Tetragonal LaH2F from first principles

LaH2F was derived from YH2F (P4/mmm; itself a randomly generated crystal) by replacing Y by La.

PBEsol: plane-wave DFT (GPAW), gave the structure
HSE06@PBE: hybrid DFT (GPAW), at the PBEsol geometry
PET-MAD-S 1.6: machine-learned potential, relaxed for itself
revTPSS: meta-GGA DFT (VASP), at the PBEsol geometry

Computing times, on virtual CPUs of a shared server
Method | k-points | One run
PBEsol (GPAW) | 9×9×9 | 3.3 min on 2 CPUs
revTPSS (VASP) | 9×9×9 | not given
HSE06@PBE (GPAW) | 5×5×5 | 1.9 min on 2 CPUs
PET-MAD-S 1.6 | n/a | under 1 s on 1 CPU
One run is the wall time to compute the 4-atom cell from scratch, at fixed geometry with those k-points, plus any analysis of its bands, orbitals and charges, which differs between methods.

A machine-learned potential finds that this structure, once disturbed, distorts and gains at least 193 meV per atom. The HSE06@PBE k-mesh misses a band edge, which was reached by a step of 0.48 eV along the PBEsol bands.

Property | Method and value
Band gap (eV) | PBEsol gives 1.95, HSE06@PBE gives 3.19, revTPSS gives 2.67
Formation energy (eV/atom) | PBEsol gives −1.400, PET-MAD-S 1.6 gives −1.634
Volume per atom (Å³) | PBEsol gives 24.42, PET-MAD-S 1.6 gives 25.71
Bulk modulus (GPa) | PET-MAD-S 1.6 gives 43
Harmonic-mean electron mass (m_e) | PBEsol gives 0.913, revTPSS gives 0.947
Harmonic-mean hole mass (m_e) | PBEsol gives 0.64, revTPSS gives 0.71
Shear modulus (GPa) | PET-MAD-S 1.6 gives 19

In PBEsol the gap is indirect; the valence edge is mainly H s; the conduction edge is mainly La d.

At 0 K, PBEsol finds it unstable, with imaginary vibration at the zone centre (down to 303i cm⁻¹).

The crystal is tetragonal (P4/mmm). Its primitive cell in extended XYZ format, in Å:
4
Lattice="4.6067 0 0 0 4.6067 0 0 0 4.6019" pbc="T T T"
H 2.303 0 2.301
H 0 2.303 2.301
F 2.303 2.303 0
La 2.303 2.303 2.301

La has 2 F at 2.30 and 4 H at 2.30 Å.